Relaxed crystal structures

Sr3Cu2Sn2P4 (R-3m), relaxed in r2SCAN+rVV10:
{"group": "R-3m", "cell": {"a": 4.101, "c": 51.792}, "sites": [["Sr", "3a", 0, 0, 0], ["Sr", "6c", 0, 0, 0.0813], ["Cu", "6c", 0, 0, 0.3742], ["P", "6c", 0, 0, 0.2926], ["P", "6c", 0, 0, 0.4522], ["Sn", "6c", 0, 0, 0.1892]]}

KSrMg2Sn2 (P4/nmm), relaxed in r2SCAN+rVV10:
{"group": "P4/nmm", "origin": 2, "cell": {"a": 4.724, "c": 16.758}, "sites": [["Mg", "4f", 0.75, 0.25, 0.2421], ["Sn", "2c", 0.25, 0.25, 0.1296], ["Sr", "2c", 0.25, 0.25, 0.9197], ["Sn", "2c", 0.25, 0.25, 0.6535], ["K", "2c", 0.25, 0.25, 0.4272]]}

KMgSn (P4/nmm), no spin, relaxed in r2SCAN+rVV10:
{"group": "P4/nmm", "origin": 2, "cell": {"a": 4.849, "c": 8.323}, "sites": [["Mg", "2a", 0.75, 0.25, 0], ["Sn", "2c", 0.25, 0.25, 0.1993], ["K", "2c", 0.25, 0.25, 0.648]]}

CsSrMg2Sn2 (P4/nmm), relaxed in r2SCAN+rVV10:
{"group": "P4/nmm", "origin": 2, "cell": {"a": 4.771, "c": 17.569}, "sites": [["Mg", "4f", 0.75, 0.25, 0.2294], ["Sn", "2c", 0.25, 0.25, 0.1227], ["Sr", "2c", 0.25, 0.25, 0.9231], ["Sn", "2c", 0.25, 0.25, 0.674], ["Cs", "2c", 0.25, 0.25, 0.427]]}

KSrMg2SnSi (P4/nmm), relaxed in r2SCAN+rVV10:
{"group": "P4/nmm", "origin": 2, "cell": {"a": 4.542, "c": 16.673}, "sites": [["Mg", "4f", 0.75, 0.25, 0.2292], ["Si", "2c", 0.25, 0.25, 0.128], ["Sr", "2c", 0.25, 0.25, 0.9267], ["Sn", "2c", 0.25, 0.25, 0.6583], ["K", "2c", 0.25, 0.25, 0.4266]]}

RbSrMg2Sn2 (P4/nmm), relaxed in r2SCAN+rVV10:
{"group": "P4/nmm", "origin": 2, "cell": {"a": 4.755, "c": 17.086}, "sites": [["Mg", "4f", 0.75, 0.25, 0.2361], ["Sn", "2c", 0.25, 0.25, 0.1263], ["Sr", "2c", 0.25, 0.25, 0.9211], ["Sn", "2c", 0.25, 0.25, 0.6632], ["Rb", "2c", 0.25, 0.25, 0.4265]]}
